Relaxed structures: Fm-3m KBr(100) on Fm-3m LuN(100)

1 cell of KBr(100) on 2 of LuN(100), with [01-1] along [001]; the film is strained by +1.9% and +1.9% in the plane and −0.2% along its normal. The learned potential PET-MAD placed the film on the substrate, for up to three pairs of terminations. DFT then relaxed up to 6 Å on each side of the interface, with the rest of the substrate held and the rest of the film rigid, and the same atoms of each slab alone.

The interface (6 Br, 6 K, 20 Lu and 20 N atoms), relaxed in r2SCAN+rVV10:
52
Lattice="3.3346 3.3346 0 -3.3346 3.3346 0 0 0 53.76" pbc="T T F"
N 0.001 0.001 6.547
Lu -1.666 1.668 6.547
N 0.001 3.335 6.547
Lu -1.666 5.002 6.547
N -1.667 1.67 8.828
N 1.667 1.67 8.828
Lu -3.333 3.334 8.847
Lu 0.001 3.334 8.847
N 0 0 11.188
Lu -1.667 1.667 11.188
Lu 1.667 1.667 11.188
N 0 3.335 11.188
Lu 0 0 13.546
N -1.667 1.667 13.546
N 1.667 1.667 13.546
Lu 0 3.335 13.546
N 0 0 15.904
Lu -1.667 1.667 15.904
Lu 1.667 1.667 15.904
N 0 3.335 15.904
Lu 0 0 18.262
N -1.667 1.667 18.262
N 1.667 1.667 18.262
Lu 0 3.335 18.262
N 0 0 20.62
Lu -1.667 1.667 20.62
Lu 1.667 1.667 20.62
N 0 3.335 20.62
Lu 0 0 22.977
N -1.667 1.667 22.977
N 1.667 1.667 22.977
Lu 0 3.335 22.977
N 0.001 0.001 25.334
Lu -1.667 1.667 25.33
Lu 1.667 1.667 25.33
N 0 3.335 25.339
N 1.669 1.67 27.61
Lu 0 3.334 27.558
N 1.667 5.001 27.61
Lu 0.001 0 27.709
Br -3.285 3.369 30.884
K 0.061 3.376 30.946
K -3.285 3.376 34.144
Br 0.049 3.376 34.155
Br -3.29 3.376 37.406
K 0.045 3.376 37.406
K -3.29 3.376 40.674
Br 0.045 3.376 40.674
Br -3.295 3.374 43.937
K 0.057 3.384 43.949
K -3.288 3.375 47.192
Br 0.046 3.373 47.212

The strained slab of Fm-3m KBr(100) alone (6 Br and 6 K atoms), relaxed in r2SCAN+rVV10:
12
Lattice="3.3346 3.3346 0 -3.3346 3.3346 0 0 0 30.24" pbc="T T F"
Br -3.278 3.37 6.957
K 0.059 3.367 6.987
K -3.285 3.377 10.207
Br 0.05 3.38 10.223
Br 0.049 0.052 13.478
K 0.049 3.387 13.478
K 0.049 0.052 16.745
Br 0.049 3.387 16.745
Br 0.044 0.05 20.008
K 0.062 3.395 20.02
K 0.051 0.052 23.263
Br 0.05 3.384 23.283
